Relaxed structures from a DFT study of an O vacancy near the interface of amorphous SiO2 on amorphous InGaZnO4

They can include metastable forms and reference structures, such as a clean host or a free molecule. Learned potentials proposed many of the starting structures, and made any amorphous part.

A reaction's end (Ga20H2In20O149Si35Zn20, charge +2), relaxed in r2SCAN:
246
Lattice="11 0 0 0 11 0 0 0 26.3236" pbc="T T T"
Si 9.255 9.865 0.046
O 4.84 10.255 0.004
O 4.492 2.912 0.084
O 7.557 9.545 0.228
O 9.508 0.384 0.291
O 6.887 1.66 0.308
In 4.653 5.151 0.311
O 1.591 7.551 0.509
Zn 0.351 5.896 0.623
Zn 8.94 2.077 0.666
Ga 6.405 10.964 0.774
O 2.178 10.531 0.922
O 9.342 6.043 0.963
O 2.224 2.817 1.059
O 10.125 9.01 1.146
H 6.505 7.205 1.398
Ga 1.011 8.869 1.898
H 6.49 6.793 2.03
O 8.894 3.202 2.206
In 8.997 7.566 2.158
In 1.93 1.15 2.302
O 0.744 4.883 2.277
O 4.292 5.271 2.364
O 6.071 10.712 2.52
Zn 2.551 4.176 2.67
Ga 10.496 3.647 2.931
O 2.661 8.509 2.882
Zn 4.593 9.428 2.878
O 5.937 2.812 3.087
O 10.892 7.579 3.19
O 0.723 10.333 3.173
O 0.33 2.061 3.315
O 3.491 10.987 3.389
Zn 7.783 2.44 3.556
Ga 5.532 4.519 3.648
O 3.051 2.585 3.656
Zn 3.573 6.956 3.653
O 8.119 8.545 3.718
O 6.983 5.632 3.918
Zn 7.341 10.282 3.997
In 5.013 1.243 4.076
Zn 0.565 5.959 4.118
O 5.066 8.078 4.22
Ga 2.201 9.923 4.233
O 8.522 0.789 4.338
O 2.444 5.661 4.479
O 10.196 4.51 4.587
In 10.63 0.642 4.701
Zn 6.766 7.369 4.936
In 9.889 8.286 4.953
O 5.965 10.767 5.267
Ga 2.571 2.205 5.383
O 4.784 4.579 5.36
O 1.756 0.563 5.46
O 7.238 3.071 5.536
In 8.243 4.926 5.514
O 2.682 8.993 5.714
O 8.585 6.956 5.893
O 10.734 9.86 5.856
O 4.312 1.931 6.005
O 0.235 6.948 6.032
Zn 4.9 9.231 6.02
Ga 3.147 5.02 6.138
O 10.155 1.855 6.376
O 1.857 3.599 6.387
Zn 10.846 3.668 6.382
In 8.004 1.299 6.482
Ga 1.794 7.679 6.646
Ga 5.576 3.478 6.716
O 6.193 7.915 6.926
O 9.449 4.766 7.317
O 2.965 6.434 7.26
O 8.205 10.408 7.284
In 1.988 10.54 7.34
O 6.663 4.886 7.544
Ga 9.997 6.595 7.505
O 4.182 10.133 7.637
Ga 4.531 0.937 7.746
O 6.167 1.794 7.657
Zn 10.049 9.861 7.731
O 4.047 3.993 7.896
Ga 7.513 8.808 7.873
O 2.752 1.345 8.164
O 1.517 8.652 8.219
O 9.233 8.114 8.255
Ga 2.412 3.124 8.435
Zn 5.671 6.564 8.354
O 0.324 0.025 8.547
Zn 10.399 1.705 8.464
O 8.515 2.222 8.486
Ga 7.945 4.02 8.641
O 0.389 6.152 8.731
O 0.567 3.283 8.795
In 2.279 6.955 9.402
O 4.328 7.606 9.419
Ga 6.773 1.482 9.473
O 6.848 9.129 9.572
O 4.997 0.705 9.716
Ga 10.758 4.707 9.672
In 4.749 9.579 9.799
O 6.617 3.323 9.922
Zn 4.83 4.11 9.868
O 8.927 4.958 9.91
Zn 0.886 9.678 10.08
O 3.131 3.055 10.23
O 6.249 6.089 10.385
O 3.435 5.565 10.566
O 2.811 10.127 10.728
O 7.649 0.7 10.866
O 10.259 10.36 10.878
In 3.086 1.142 10.964
In 8.321 9.635 10.965
O 1.357 8.005 11.069
Ga 7.895 5.855 11.221
O 0.504 5.012 11.326
Ga 4.75 6.712 11.308
O 9.739 2.553 11.407
Zn 2.316 4.255 11.514
O 8.92 7.32 11.662
Ga 10.528 0.929 11.855
O 1.231 1.636 11.947
In 7.724 2.636 11.873
O 4.757 8.509 11.963
O 5.667 2.505 12.303
In 0.117 6.931 12.365
Zn 10.545 3.872 12.618
O 7.577 4.647 12.573
In 2.669 8.946 12.709
O 7.572 9.486 12.892
O 3.555 1.102 13.028
O 4.535 5.713 13.033
O 9.88 0.083 13.429
O 2.416 4.166 13.435
O 2.166 6.877 13.352
Si 5.065 1.523 13.488
Ga 5.734 9.189 13.492
O 5.891 0.127 13.606
Zn 8.493 7.884 13.57
O 10.245 5.527 13.677
O 10.388 8.42 13.692
O 1.34 10.205 13.702
Zn 7.863 0.188 13.899
In 5.91 4.204 13.872
Si 3.079 5.624 13.854
In 1.865 2.024 13.994
O 8.175 2.118 14.027
O 10.818 2.701 14.124
Si 10.818 9.919 14.132
O 6.555 7.68 14.306
O 4.031 9.205 14.433
O 5.055 2.51 14.738
Si 9.435 2.583 14.974
Si 9.73 5.487 15.212
O 3.377 5.645 15.437
O 8.599 6.674 15.367
O 9.061 4.058 15.535
O 6.337 5.252 15.515
Si 6.936 6.705 15.558
O 10.41 10.07 15.71
O 2.001 1.998 15.982
Si 3.996 9.661 16.011
O 9.703 1.594 16.22
O 10.954 5.737 16.22
O 5.362 10.508 16.196
O 7.89 10.791 16.273
O 2.714 10.519 16.448
Si 9.492 0.044 16.61
O 4.369 3.693 16.938
Si 3.543 5.053 16.938
O 6.559 7.404 16.956
O 4.109 8.4 16.997
Si 6.504 0.143 17.115
Si 2.411 0.977 17.133
O 6.272 1.729 17.297
O 2.059 4.808 17.56
Si 0.581 5.452 17.67
Si 4.937 2.501 17.836
Si 5.159 7.453 17.775
O 4.376 6.057 17.904
O 3.747 1.41 17.973
O 1.228 0.837 18.24
O 9.805 10.805 18.164
O 0.708 6.896 18.386
O 10.606 4.504 18.562
O 6.559 10.45 18.573
Si 10.868 0.643 19.07
O 5.648 8.028 19.213
O 5.384 3.154 19.263
O 10.116 2.038 19.423
O 2.722 8.162 19.594
Si 5.944 9.533 19.741
Si 1.379 7.274 19.786
Si 10.418 3.555 19.851
O 4.489 10.044 20.276
O 0.157 10.839 20.436
Si 4.842 3.87 20.581
O 1.787 5.929 20.593
O 0.352 8.184 20.643
O 0.754 3.503 20.745
O 3.256 3.656 20.698
O 5.064 5.479 20.691
Si 3.434 8.952 20.824
O 9.271 4.149 20.873
O 6.922 9.522 21.023
Si 1.952 4.444 21.189
Si 0.669 9.617 21.342
O 2.263 9.707 21.647
O 4.168 7.825 21.752
O 5.57 3.237 21.87
Si 5.026 6.481 21.947
O 6.273 0.733 22.276
O 6.565 6.823 22.289
Si 9.065 3.874 22.45
Si 6.859 10.241 22.475
Si 6.463 2.248 22.739
O 8.011 2.689 22.674
O 2.018 4.63 22.813
O 10.905 9.63 22.756
O 8.95 7.795 22.896
O 8.389 10.382 23.003
O 10.445 3.533 23.196
O 8.448 5.206 23.286
O 4.404 5.718 23.277
Si 7.809 6.735 23.266
Si 9.485 9.263 23.373
O 5.982 9.43 23.552
Si 2.927 5.386 23.876
O 5.972 2.397 24.277
O 2.302 6.78 24.416
Si 10.882 3.649 24.761
O 7.334 6.878 24.852
O 1.221 2.791 25.037
O 9.657 9.197 24.971
O 2.862 9.275 25.122
O 3.121 4.426 25.229
O 10.944 5.215 25.207
In 5.949 8.504 25.299
O 3.098 1.117 25.374
O 9.47 3.235 25.553
Si 2.706 7.745 25.64
In 8.537 5.142 25.658
Si 2.708 2.702 25.827
Si 6 2.761 25.822
Si 3.214 10.623 25.993
O 6.568 4.308 26.1
O 4.295 7.25 26.085

A reaction's end (Ga20H2In20O149Si35Zn20, charge +2), relaxed in r2SCAN:
246
Lattice="11 0 0 0 11 0 0 0 26.3236" pbc="T T T"
Si 9.235 9.999 0.142
O 7.538 9.685 0.196
O 6.696 1.8 0.37
O 4.698 3.737 0.514
Zn 0.603 5.633 0.455
O 1.673 7.394 0.57
Ga 6.321 0.057 0.726
O 9.413 0.439 0.742
Zn 8.781 2.178 0.67
O 2.23 2.433 0.672
O 9.666 5.868 0.817
O 2.129 10.336 0.787
In 5.568 5.683 0.937
O 10.114 8.952 1.06
H 6.911 6.895 1.351
Ga 1.056 8.767 1.828
Zn 3.026 3.838 1.938
In 9.037 7.387 1.893
In 1.912 0.982 2.178
O 8.997 3.279 2.234
O 1.084 4.692 2.166
O 6.029 10.706 2.475
O 4.322 5.356 2.629
Ga 10.687 3.594 2.845
Zn 4.588 9.362 2.801
O 2.721 8.436 2.874
O 5.985 2.791 3.148
O 10.877 7.441 3.089
O 0.745 10.22 3.096
O 0.406 1.965 3.242
O 8.059 8.566 3.345
O 3.484 10.918 3.322
O 3.115 2.523 3.442
Zn 7.85 2.497 3.542
H 7.217 8.089 3.489
Zn 3.672 6.927 3.715
Ga 5.515 4.439 3.791
Zn 0.819 5.865 3.89
Zn 7.383 10.364 3.88
In 5.005 1.187 4.019
O 6.95 5.58 3.974
O 5.214 8.105 4.242
Ga 2.208 9.863 4.198
O 8.544 0.823 4.287
O 10.394 4.514 4.484
In 10.639 0.624 4.652
In 9.932 8.127 4.85
O 2.411 6.134 4.928
Ga 2.561 2.201 5.194
O 6.074 10.803 5.244
In 8.453 4.92 5.349
Zn 6.521 7.03 5.306
O 1.747 0.537 5.388
O 4.766 4.612 5.464
O 7.303 3.143 5.564
O 8.467 6.992 5.705
O 2.699 8.992 5.708
O 10.579 9.818 5.699
O 4.268 1.899 5.916
Zn 4.979 9.297 5.991
O 0.169 6.964 6.124
O 10.138 1.862 6.316
O 1.864 3.563 6.262
Ga 3.148 4.979 6.311
In 7.977 1.284 6.432
Zn 10.887 3.658 6.399
Ga 1.888 7.521 6.516
Ga 5.628 3.514 6.758
O 6.141 7.906 7.043
O 9.449 4.806 7.256
In 2.022 10.47 7.291
O 3.011 6.394 7.449
O 8.188 10.442 7.357
O 6.144 1.826 7.613
O 6.603 4.931 7.636
Ga 10.087 6.581 7.615
Zn 10.055 9.793 7.607
O 4.238 10.146 7.604
Ga 4.507 0.967 7.694
O 4.001 3.905 7.902
Ga 7.509 8.826 7.911
O 1.522 8.591 8.141
O 2.73 1.282 8.163
O 9.21 8.083 8.216
Zn 10.368 1.639 8.387
O 0.307 10.969 8.444
O 8.5 2.241 8.452
Ga 2.39 3.041 8.467
Zn 5.658 6.578 8.498
Ga 7.95 4.049 8.617
O 0.54 3.247 8.732
O 0.408 6.091 8.829
Ga 6.784 1.502 9.443
In 2.288 6.981 9.423
O 4.327 7.654 9.525
O 6.861 9.138 9.611
O 5.008 0.739 9.69
Ga 10.773 4.625 9.736
In 4.765 9.625 9.809
O 6.614 3.335 9.916
Zn 4.816 4.095 9.895
O 8.942 4.963 9.897
Zn 0.895 9.681 10.024
O 3.102 3.045 10.248
O 6.275 6.141 10.446
O 3.49 5.558 10.587
O 2.815 10.145 10.73
O 10.286 10.407 10.844
O 7.654 0.733 10.854
In 3.107 1.145 11.006
In 8.348 9.68 10.972
O 1.36 8.032 11.079
Ga 7.929 5.876 11.232
O 9.754 2.584 11.403
O 0.532 4.989 11.366
Ga 4.762 6.748 11.361
Zn 2.359 4.284 11.554
O 8.952 7.342 11.666
Ga 10.55 0.956 11.85
In 7.724 2.662 11.859
O 1.248 1.658 11.97
O 4.758 8.55 12.023
O 5.672 2.542 12.324
In 0.129 6.947 12.368
O 7.601 4.663 12.579
Zn 10.539 3.883 12.652
In 2.679 8.97 12.741
O 7.581 9.514 12.89
O 3.576 1.134 13.065
O 4.559 5.755 13.08
O 9.893 0.101 13.414
O 2.179 6.899 13.372
Si 5.086 1.566 13.522
O 2.449 4.198 13.474
Ga 5.74 9.229 13.533
O 5.912 0.166 13.625
Zn 8.504 7.916 13.576
O 10.209 5.553 13.655
O 10.4 8.442 13.699
O 1.349 10.227 13.732
Zn 7.884 0.221 13.872
In 5.947 4.248 13.905
Si 3.102 5.658 13.9
In 1.877 2.064 14.006
O 8.191 2.142 14.028
Si 10.821 9.942 14.145
O 10.828 2.719 14.151
O 6.588 7.744 14.359
O 4.044 9.233 14.489
O 5.091 2.558 14.77
Si 9.439 2.603 14.993
Si 9.733 5.512 15.202
O 8.621 6.706 15.397
O 9.065 4.085 15.541
O 6.349 5.31 15.548
O 3.407 5.691 15.483
Si 6.962 6.758 15.606
O 10.378 10.095 15.713
O 2.081 2.071 15.979
O 0.007 5.754 16.144
Si 4.015 9.719 16.057
O 9.698 1.612 16.237
O 5.357 10.611 16.209
O 7.883 10.815 16.373
O 2.712 10.561 16.476
Si 9.489 0.064 16.65
O 4.373 3.757 17.037
Si 3.566 5.132 17.001
O 6.604 7.455 17.011
Si 2.44 1.038 17.133
O 4.173 8.494 17.085
Si 6.488 0.208 17.17
O 6.291 1.802 17.35
O 2.067 4.952 17.609
Si 0.573 5.562 17.633
Si 5.214 7.521 17.846
Si 4.945 2.543 17.905
O 3.769 1.434 17.997
O 4.421 6.129 17.956
O 1.23 0.962 18.205
O 9.862 10.834 18.196
O 0.615 7.049 18.277
O 10.579 4.621 18.509
O 6.451 10.523 18.633
Si 10.888 0.768 19.054
O 10.064 2.14 19.317
O 5.701 8.076 19.297
O 5.354 3.117 19.378
O 2.65 8.136 19.627
Si 1.188 7.437 19.72
Si 10.345 3.651 19.777
Si 5.891 9.604 19.826
O 3.117 4.085 20.37
O 4.406 9.99 20.371
O 0.265 0.096 20.47
O 0.195 8.466 20.473
Si 4.694 3.9 20.604
O 1.337 6.098 20.606
O 0.655 3.583 20.713
O 9.13 4.22 20.733
O 5.278 5.402 20.828
Si 3.373 8.863 20.887
Si 1.792 4.637 21.082
O 6.853 9.755 21.109
Si 0.637 9.783 21.315
O 2.209 9.639 21.707
O 4.079 7.687 21.791
O 4.918 3.079 21.985
Si 5.045 6.419 22.054
Si 8.836 3.996 22.297
O 6.527 6.947 22.425
O 7.5 3.149 22.537
O 6.114 0.879 22.598
Si 6.791 10.417 22.591
O 1.995 4.751 22.684
O 10.857 9.836 22.715
Si 6.082 2.448 22.894
O 8.915 8.066 22.949
O 10.137 3.354 23.003
O 8.344 10.649 23.019
O 8.596 5.426 23.174
O 4.452 5.559 23.337
Si 7.858 6.914 23.286
Si 9.451 9.548 23.392
O 6.025 9.471 23.637
Si 3.027 4.966 23.884
O 5.741 2.737 24.46
Si 10.635 3.305 24.547
O 3.046 3.552 24.697
O 0.796 2.207 24.766
O 2.529 6.16 24.894
O 7.495 6.964 24.896
O 9.693 9.614 24.98
O 3.025 0.8 25.092
O 0.014 4.8 25.093
O 2.927 8.946 25.078
Si 2.306 2.26 25.37
O 9.237 3.037 25.359
In 6.053 8.518 25.373
In 8.756 5.148 25.475
Si 2.884 7.465 25.776
Si 3.186 10.372 25.865
Si 5.954 3.113 26.008
O 6.945 4.424 26.179
O 4.49 7.276 26.263
O 4.796 10.213 26.315

A reaction's end (Ga20H2In20O149Si35Zn20, charge +2), relaxed in r2SCAN:
246
Lattice="11 0 0 0 11 0 0 0 26.3236" pbc="T T T"
O 4.93 10.277 0.014
O 4.458 2.952 0.103
O 6.83 1.675 0.23
Si 9.087 9.785 0.187
In 4.655 5.171 0.311
O 7.48 9.221 0.28
O 1.565 7.55 0.504
Zn 0.347 5.862 0.625
Zn 8.854 2.065 0.668
Ga 6.618 10.934 0.808
O 8.773 0.196 0.885
O 2.275 10.569 0.937
O 2.195 2.821 1.044
O 9.339 5.996 0.953
O 10.11 8.924 1.105
H 6.514 7.114 1.375
H 6.471 6.706 2.008
Ga 0.989 8.774 1.954
O 8.905 3.199 2.213
In 8.951 7.487 2.169
In 1.984 1.145 2.303
O 0.757 4.872 2.283
O 4.307 5.262 2.372
O 6.099 10.703 2.521
Zn 2.57 4.168 2.656
Zn 4.612 9.423 2.828
Ga 10.517 3.619 2.926
O 2.675 8.48 2.878
O 5.961 2.799 3.089
O 10.885 7.536 3.174
O 0.731 10.283 3.159
O 0.342 2.021 3.284
O 3.522 10.966 3.414
Zn 7.807 2.426 3.566
O 3.068 2.577 3.646
Ga 5.551 4.504 3.646
Zn 3.607 6.945 3.667
O 8.134 8.524 3.716
O 7.002 5.624 3.915
Zn 7.371 10.273 3.977
In 5.053 1.22 4.077
Zn 0.583 5.928 4.133
O 5.088 8.091 4.209
Ga 2.22 9.902 4.221
O 8.541 0.778 4.351
O 2.464 5.657 4.486
O 10.216 4.479 4.587
In 10.645 0.628 4.697
Zn 6.776 7.359 4.941
In 9.903 8.272 4.944
O 6.022 10.769 5.286
O 1.764 0.551 5.445
Ga 2.591 2.19 5.375
O 4.802 4.57 5.358
O 7.253 3.06 5.54
In 8.262 4.909 5.511
O 2.695 8.982 5.709
O 8.605 6.939 5.887
O 10.736 9.847 5.852
O 4.329 1.916 5.996
O 0.251 6.936 6.021
Zn 4.928 9.239 6.009
Ga 3.165 5.005 6.142
O 10.167 1.837 6.377
O 1.872 3.583 6.379
Zn 10.859 3.646 6.393
In 8.007 1.276 6.48
Ga 1.812 7.665 6.639
Ga 5.593 3.47 6.715
O 6.21 7.91 6.925
O 9.461 4.754 7.315
O 2.98 6.422 7.262
O 8.221 10.408 7.327
In 2.002 10.529 7.33
O 6.672 4.882 7.543
Ga 10.008 6.583 7.497
O 4.196 10.127 7.629
Ga 4.541 0.933 7.744
O 6.175 1.792 7.658
Zn 10.066 9.843 7.732
O 4.056 3.982 7.889
Ga 7.525 8.801 7.884
O 2.76 1.337 8.153
O 1.524 8.642 8.207
O 9.244 8.099 8.252
Ga 2.418 3.115 8.428
Zn 5.676 6.562 8.353
O 0.34 0.015 8.543
Zn 10.403 1.689 8.46
O 8.522 2.216 8.486
Ga 7.955 4.015 8.639
O 0.401 6.139 8.722
O 0.571 3.274 8.787
In 2.282 6.954 9.4
O 4.331 7.607 9.417
Ga 6.783 1.481 9.471
O 6.855 9.117 9.581
O 5.004 0.703 9.715
Ga 10.765 4.7 9.669
In 4.756 9.579 9.8
O 6.623 3.322 9.92
Zn 4.835 4.108 9.866
O 8.933 4.96 9.906
Zn 0.889 9.686 10.077
O 3.133 3.054 10.225
O 6.251 6.088 10.382
O 3.441 5.564 10.563
O 2.815 10.131 10.728
O 7.649 0.704 10.873
O 10.262 10.373 10.875
In 3.09 1.145 10.967
In 8.326 9.644 10.969
O 1.353 8.012 11.059
Ga 7.899 5.858 11.215
O 0.508 5.016 11.323
Ga 4.753 6.716 11.304
O 9.741 2.562 11.408
Zn 2.319 4.256 11.512
O 8.923 7.323 11.662
Ga 10.531 0.939 11.858
O 1.235 1.645 11.949
In 7.725 2.643 11.873
O 4.758 8.515 11.959
O 5.665 2.516 12.301
In 0.114 6.941 12.358
Zn 10.545 3.882 12.619
O 7.58 4.655 12.572
In 2.666 8.956 12.704
O 7.574 9.492 12.895
O 3.555 1.112 13.031
O 4.534 5.723 13.033
O 2.164 6.889 13.336
O 9.88 0.092 13.429
O 2.418 4.176 13.435
Si 5.067 1.532 13.485
Ga 5.732 9.199 13.486
O 5.895 0.138 13.596
Zn 8.492 7.889 13.569
O 10.254 5.538 13.681
O 10.388 8.429 13.692
O 1.339 10.213 13.706
Si 3.075 5.638 13.848
Zn 7.866 0.197 13.897
In 5.909 4.214 13.869
In 1.865 2.035 13.998
O 8.176 2.127 14.028
O 10.818 2.71 14.123
Si 10.816 9.927 14.135
O 6.542 7.686 14.298
O 4.028 9.228 14.424
O 5.06 2.517 14.736
Si 9.436 2.593 14.975
Si 9.725 5.501 15.212
O 3.356 5.682 15.434
O 8.588 6.684 15.354
O 9.061 4.069 15.534
O 6.328 5.261 15.514
Si 6.926 6.715 15.551
O 10.403 10.081 15.713
O 1.983 2.013 15.989
Si 3.992 9.684 16.002
O 9.708 1.608 16.223
O 10.933 5.766 16.234
O 5.36 10.53 16.188
O 7.889 10.815 16.28
O 2.714 10.543 16.45
Si 9.493 0.059 16.617
O 4.332 3.717 16.907
Si 3.523 5.087 16.933
O 6.553 7.419 16.948
O 4.101 8.417 16.981
Si 6.496 0.177 17.106
Si 2.409 0.998 17.14
O 6.264 1.765 17.276
O 2.043 4.86 17.57
Si 0.56 5.491 17.685
Si 4.928 2.542 17.811
Si 5.152 7.475 17.763
O 4.373 6.076 17.899
O 3.748 1.441 17.97
O 9.812 10.823 18.171
O 1.236 0.85 18.258
O 0.669 6.939 18.402
O 10.598 4.535 18.582
O 6.541 10.495 18.568
Si 10.87 0.664 19.082
O 5.386 3.229 19.217
O 5.63 8.065 19.195
O 10.117 2.062 19.423
O 2.696 8.181 19.612
Si 5.913 9.572 19.722
Si 1.337 7.318 19.803
Si 10.414 3.575 19.865
O 4.454 10.081 20.247
Si 4.838 3.942 20.535
O 0.151 10.88 20.464
O 3.246 3.751 20.624
O 1.722 5.975 20.618
O 5.096 5.543 20.689
O 0.319 8.235 20.665
O 0.748 3.526 20.763
Si 3.423 8.982 20.825
O 9.258 4.157 20.886
O 6.879 9.55 21.009
Si 1.941 4.487 21.181
Si 0.66 9.658 21.374
O 2.259 9.728 21.666
O 5.532 3.271 21.819
O 4.201 7.881 21.752
Si 5.062 6.537 21.953
O 6.24 0.776 22.259
O 6.606 6.874 22.304
Si 6.862 10.295 22.447
Si 9.046 3.909 22.465
Si 6.401 2.296 22.721
O 7.944 2.773 22.724
O 2.043 4.65 22.805
O 10.922 9.673 22.806
O 8.42 10.502 22.856
O 8.939 7.918 23.145
O 10.417 3.51 23.205
O 8.504 5.277 23.299
O 4.417 5.776 23.276
Si 7.811 6.791 23.34
Si 9.475 9.439 23.426
O 6.091 9.472 23.587
Si 2.94 5.42 23.871
O 5.839 2.452 24.232
O 2.294 6.809 24.412
Si 10.888 3.604 24.761
O 7.262 6.827 24.894
O 1.244 2.771 25.008
O 9.618 9.713 25.015
O 3.118 4.457 25.219
O 10.912 5.167 25.22
O 2.917 9.29 25.151
In 5.884 8.495 25.303
O 3.151 1.133 25.364
O 9.498 3.139 25.574
In 8.528 5.089 25.652
Si 2.695 7.761 25.65
Si 2.723 2.706 25.824
Si 5.94 2.771 25.785
Si 3.309 10.649 26.012
O 6.552 4.299 26.073
O 4.266 7.246 26.112

A reaction's end (Ga20H2In20O149Si35Zn20, charge +2), relaxed in r2SCAN:
246
Lattice="11 0 0 0 11 0 0 0 26.3236" pbc="T T T"
Si 9.01 9.805 0.105
O 8.252 0.242 0.282
O 4.547 4.003 0.437
O 6.43 2.055 0.509
Zn 0.509 5.724 0.518
O 1.607 7.495 0.533
O 7.625 8.836 0.485
Ga 6.293 0.277 0.61
Zn 8.558 2.188 0.633
O 2.283 2.478 0.705
O 9.588 6.109 0.812
O 2.279 10.415 0.799
In 5.471 5.804 1.052
O 10.108 9.309 1.169
H 7.109 9.305 1.3
H 6.611 6.992 1.587
Ga 1.165 8.775 1.919
Zn 2.978 3.914 2.001
In 9.086 7.577 2.026
O 6.348 10.214 2.111
In 2.04 1.017 2.216
O 9.02 3.146 2.199
O 1.033 4.721 2.168
O 4.285 5.325 2.745
Zn 4.744 9.3 2.801
Ga 10.681 3.567 2.853
O 2.842 8.452 2.865
O 0.025 7.526 3.07
O 0.907 10.264 3.115
O 0.425 1.94 3.201
O 6.011 2.791 3.181
O 3.7 10.926 3.261
O 3.127 2.537 3.489
Zn 7.886 2.482 3.601
O 8.26 8.515 3.64
Ga 5.569 4.465 3.839
Zn 3.705 6.933 3.805
Zn 7.46 10.263 3.854
O 7.046 5.547 3.971
Zn 0.795 5.872 3.956
In 5.038 1.261 4.148
Ga 2.391 9.901 4.191
O 8.601 0.775 4.277
O 5.206 8.1 4.288
O 10.365 4.497 4.477
In 10.716 0.602 4.656
Zn 6.884 7.345 4.908
In 10.005 8.191 4.882
O 2.428 6.106 4.951
O 6.086 10.751 5.116
Ga 2.597 2.238 5.254
O 1.866 0.543 5.364
O 4.791 4.533 5.495
In 8.402 4.915 5.466
O 7.342 3.077 5.567
O 2.774 8.989 5.705
O 8.619 6.955 5.843
O 10.762 9.834 5.766
O 4.295 1.911 6.001
Zn 5.03 9.232 6.022
O 0.239 6.959 6.095
O 10.224 1.846 6.318
O 1.892 3.584 6.304
Ga 3.2 4.984 6.335
In 8.072 1.267 6.449
Zn 10.916 3.664 6.371
Ga 1.945 7.526 6.516
Ga 5.65 3.47 6.806
O 6.25 7.902 6.977
O 9.515 4.762 7.295
O 8.257 10.395 7.278
In 2.053 10.468 7.277
O 3.097 6.416 7.449
O 6.199 1.768 7.633
O 6.681 4.873 7.617
Ga 10.086 6.595 7.552
Zn 10.116 9.787 7.646
O 4.282 10.132 7.612
Ga 4.541 0.943 7.77
Ga 7.566 8.801 7.899
O 4.047 3.909 7.952
O 1.574 8.593 8.131
O 2.759 1.277 8.193
O 9.274 8.094 8.275
Zn 10.446 1.651 8.414
Zn 5.683 6.591 8.392
O 8.562 2.203 8.461
Ga 2.442 3.04 8.523
O 0.367 10.972 8.474
Ga 7.999 4.007 8.646
O 0.6 3.244 8.789
O 0.438 6.109 8.779
In 2.314 6.984 9.415
Ga 6.83 1.462 9.464
O 4.375 7.638 9.509
O 6.903 9.151 9.592
O 5.04 0.72 9.723
Ga 10.808 4.664 9.706
In 4.806 9.604 9.823
O 6.662 3.295 9.928
Zn 4.876 4.114 9.931
O 8.972 4.947 9.916
Zn 0.933 9.685 10.035
O 3.168 3.035 10.295
O 6.271 6.073 10.413
O 3.482 5.565 10.592
O 2.851 10.131 10.752
O 7.687 0.702 10.882
O 10.314 10.387 10.854
In 3.13 1.132 11.04
In 8.384 9.635 10.977
O 1.377 8.024 11.074
Ga 7.929 5.856 11.223
Ga 4.78 6.737 11.335
O 9.762 2.561 11.416
O 0.547 4.995 11.357
Zn 2.371 4.281 11.561
O 8.942 7.33 11.663
Ga 10.565 0.94 11.855
In 7.737 2.645 11.877
O 1.264 1.645 11.984
O 4.785 8.528 12.017
O 5.681 2.531 12.338
In 0.14 6.938 12.363
Zn 10.555 3.872 12.633
O 7.6 4.656 12.583
In 2.692 8.952 12.738
O 7.59 9.491 12.89
O 3.583 1.128 13.102
O 4.566 5.745 13.079
O 9.907 0.086 13.419
O 2.184 6.891 13.375
Si 5.099 1.556 13.54
O 2.455 4.191 13.486
Ga 5.754 9.216 13.532
O 5.924 0.154 13.621
O 10.211 5.539 13.646
Zn 8.506 7.891 13.583
O 10.401 8.423 13.693
O 1.357 10.198 13.738
Zn 7.898 0.203 13.848
In 5.951 4.244 13.909
Si 3.111 5.653 13.902
In 1.882 2.064 14.027
O 8.199 2.122 14.033
Si 10.828 9.92 14.145
O 10.836 2.718 14.15
O 6.59 7.742 14.385
O 4.051 9.222 14.48
O 5.109 2.55 14.787
Si 9.449 2.587 14.992
Si 9.734 5.492 15.192
O 8.624 6.687 15.396
O 9.064 4.067 15.539
O 3.405 5.695 15.488
O 6.345 5.302 15.559
Si 6.968 6.745 15.621
O 10.374 10.068 15.712
O 2.027 2.032 16.011
Si 4.019 9.709 16.047
O 0.007 5.732 16.137
O 9.712 1.592 16.234
O 5.349 10.618 16.195
O 7.88 10.811 16.367
O 2.708 10.532 16.479
Si 9.488 0.045 16.642
O 4.343 3.752 17.041
Si 3.557 5.139 17.007
O 6.626 7.431 17.038
O 4.197 8.485 17.073
Si 6.483 0.213 17.152
Si 2.425 0.999 17.152
O 6.285 1.806 17.338
O 2.059 4.977 17.624
Si 0.553 5.558 17.634
Si 4.931 2.533 17.892
Si 5.226 7.515 17.852
O 3.765 1.414 17.989
O 4.423 6.128 17.962
O 9.854 10.803 18.188
O 1.246 0.887 18.262
O 0.558 7.053 18.27
O 10.565 4.606 18.509
O 6.44 10.529 18.616
Si 10.87 0.724 19.066
O 10.062 2.112 19.295
O 5.688 8.09 19.306
O 5.338 3.097 19.371
O 2.604 8.172 19.592
Si 1.165 7.43 19.702
Si 10.317 3.624 19.765
Si 5.859 9.63 19.81
O 4.366 10.017 20.331
O 3.065 3.965 20.377
O 0.174 0.052 20.506
O 1.38 6.067 20.532
O 0.176 8.419 20.519
Si 4.65 3.859 20.593
O 0.602 3.573 20.732
O 9.094 4.162 20.726
O 5.156 5.392 20.791
Si 3.335 8.891 20.85
Si 1.766 4.607 21.061
O 6.8 9.825 21.105
Si 0.603 9.752 21.345
O 2.187 9.661 21.694
O 4.04 7.718 21.759
O 4.92 3.063 21.979
Si 4.978 6.426 22.006
Si 8.822 3.977 22.3
O 6.481 6.924 22.319
O 7.498 3.113 22.559
Si 6.812 10.446 22.599
O 6.093 0.881 22.746
O 1.946 4.789 22.657
O 8.859 8.04 22.827
O 10.863 9.764 22.781
Si 6.063 2.472 22.932
O 8.39 10.67 22.942
O 10.116 3.364 23.05
O 8.566 5.419 23.118
Si 7.806 6.887 23.189
O 4.395 5.606 23.322
Si 9.401 9.488 23.339
O 6.167 9.431 23.658
Si 2.955 5.044 23.867
O 5.693 2.86 24.471
Si 10.559 3.353 24.61
O 2.953 3.637 24.692
O 2.427 6.277 24.814
O 7.424 6.934 24.786
O 0.723 2.268 24.892
O 2.915 9.046 25.033
O 9.486 9.443 24.962
O 3.001 0.897 25.051
O 10.9 4.861 25.155
In 5.95 8.41 25.324
Si 2.272 2.337 25.402
O 9.152 3.073 25.402
In 8.691 5.248 25.517
Si 2.799 7.559 25.721
Si 3.233 10.47 25.81
Si 5.817 3.333 26.002
O 4.893 10.333 26.12
O 6.88 4.559 26.219
O 4.38 7.33 26.236
